Relaxed structures from a DFT study of a free-standing (011) film of 8 cation layers cut from polar orthorhombic (Pca21) HfO2; polar axis c, with 2 × (O replaced by 2 F) on each face per 37 Å² cell

They can include metastable forms, forms that only their symmetry keeps from distorting, and reference structures, such as a clean host or a free molecule. Many lattices were held, and may come from another functional. Learned potentials proposed many of the starting structures, and made any amorphous part.

A film (8 F, 16 Hf and 28 O atoms), relaxed in r2SCAN+rVV10:
52
Lattice="5.2247 0 0 0 7.1084 0 0 0 30.1" pbc="T T F"
F 5.2 3.503 7.031
F 4.872 6.704 7.017
F 3.956 1.704 8.561
Hf 0.193 0.042 8.767
O 1.352 1.71 8.757
Hf 0.217 3.422 8.901
O 1.025 5.289 9.038
F 3.622 4.543 9.057
O 3.985 6.916 10.218
Hf 2.774 1.672 10.394
O 1.379 0.093 10.65
Hf 2.444 5.403 10.606
O 4.499 2.783 10.69
O 1.753 3.41 10.749
O 3.82 5.104 12.11
Hf 5.054 7.011 12.243
O 3.3 1.076 12.344
O 1.208 5.364 12.314
Hf 0.154 3.537 12.408
O 0.741 1.583 12.825
O 4.061 3.321 13.935
O 1.465 3.592 14.097
Hf 2.806 5.191 14.074
O 4.541 6.432 14.138
Hf 2.479 1.745 14.153
O 1.899 6.894 14.571
O 3.818 1.531 15.709
O 1.213 1.808 15.893
Hf 5.08 3.404 15.889
Hf 0.181 7.081 15.923
O 3.35 4.645 15.958
O 0.773 5.119 16.332
O 4.054 6.843 17.463
Hf 2.794 1.625 17.63
O 1.419 0.023 17.694
O 4.519 2.858 17.755
Hf 2.461 5.281 17.761
O 1.874 3.325 18.128
O 3.828 5.105 19.294
Hf 5.083 6.941 19.337
O 3.356 1.03 19.495
O 1.184 5.333 19.483
Hf 0.14 3.496 19.607
O 0.757 1.529 19.913
O 3.904 3.223 20.977
Hf 2.45 1.79 21.236
Hf 2.8 4.998 21.239
O 1.406 3.54 21.277
F 4.5 6.449 21.251
F 1.903 6.855 21.442
F 2.839 1.551 23.065
F 3.137 4.971 23.083

A film (8 F, 16 Hf and 28 O atoms), relaxed in r2SCAN+rVV10:
52
Lattice="5.2247 0 0 0 7.1084 0 0 0 30" pbc="T T F"
F 5.198 3.493 7.021
F 4.834 6.704 7.024
F 3.943 1.706 8.564
Hf 0.179 0.037 8.768
O 1.339 1.703 8.761
Hf 0.209 3.416 8.892
F 3.618 4.553 9.039
O 1.019 5.286 9.025
O 3.98 6.919 10.222
Hf 2.762 1.666 10.406
Hf 2.439 5.401 10.585
O 1.375 0.083 10.65
O 4.48 2.797 10.684
O 1.74 3.41 10.735
O 3.811 5.109 12.103
O 1.201 5.348 12.299
Hf 5.056 7.019 12.268
O 3.296 1.074 12.354
Hf 0.143 3.534 12.391
O 0.741 1.605 12.799
O 4.025 3.305 13.923
Hf 2.779 5.218 14.016
O 1.448 3.596 14.113
O 4.513 6.447 14.144
Hf 2.456 1.717 14.188
O 1.811 6.884 14.492
O 3.757 1.456 15.756
Hf 5.072 3.382 15.789
O 1.154 1.793 15.898
O 3.391 4.777 15.916
Hf 0.182 7.031 15.987
O 0.751 5.064 16.345
O 1.755 6.994 17.378
O 4.45 2.94 17.638
Hf 2.567 5.203 17.704
Hf 2.788 1.609 17.784
O 4.242 6.977 17.772
O 1.793 3.364 18.09
O 3.924 4.898 19.291
O 1.198 1.277 19.374
Hf 0.17 3.286 19.46
O 1.251 5.364 19.643
O 3.844 1.732 19.714
Hf 5.027 6.852 19.657
O 1.606 3.177 20.992
O 3.539 6.727 21.03
Hf 2.444 1.35 21.239
Hf 2.686 4.869 21.169
F 4.35 3.721 21.41
F 0.849 0.122 21.579
F 3.045 1.78 22.979
F 2.222 5.222 22.966

A film (8 F, 16 Hf and 28 O atoms), relaxed in r2SCAN+rVV10:
52
Lattice="5.2247 0 0 0 7.1084 0 0 0 30" pbc="T T F"
F 5.214 3.491 6.987
F 4.857 6.69 6.989
F 3.964 1.695 8.524
Hf 0.201 0.031 8.732
O 1.36 1.699 8.717
Hf 0.229 3.413 8.858
F 3.636 4.544 9.008
O 1.038 5.28 8.992
O 4 6.909 10.187
Hf 2.782 1.662 10.356
O 1.397 0.08 10.61
O 4.503 2.786 10.645
Hf 2.457 5.394 10.556
O 1.76 3.402 10.699
O 3.822 5.095 12.075
Hf 5.069 7.006 12.222
O 3.317 1.08 12.308
O 1.21 5.346 12.262
Hf 0.16 3.526 12.357
O 0.761 1.587 12.761
O 4.068 3.299 13.902
Hf 2.797 5.206 14.008
Hf 2.477 1.717 14.116
O 1.481 3.574 14.05
O 4.537 6.446 14.102
O 1.868 6.895 14.476
O 3.802 1.485 15.717
Hf 5.087 3.401 15.79
O 1.174 1.793 15.864
O 3.406 4.742 15.879
Hf 0.189 7.011 15.951
O 0.845 5.063 16.231
O 1.642 7.038 17.477
Hf 2.76 1.61 17.57
O 4.225 6.772 17.609
O 4.364 3.076 17.673
Hf 2.534 5.219 17.7
O 1.788 3.311 18.046
O 1.022 5.311 19.264
O 3.311 1.122 19.446
Hf 0.08 3.501 19.444
O 0.703 1.568 19.607
O 3.672 5.087 19.564
Hf 4.992 6.928 19.643
F 3.949 3 21.018
Hf 2.241 1.596 21.144
O 1.387 3.485 21.094
Hf 2.405 5.212 21.225
O 1.267 6.854 21.232
F 3.879 6.885 21.413
F 2.533 1.583 23.013
F 3.024 4.896 22.973
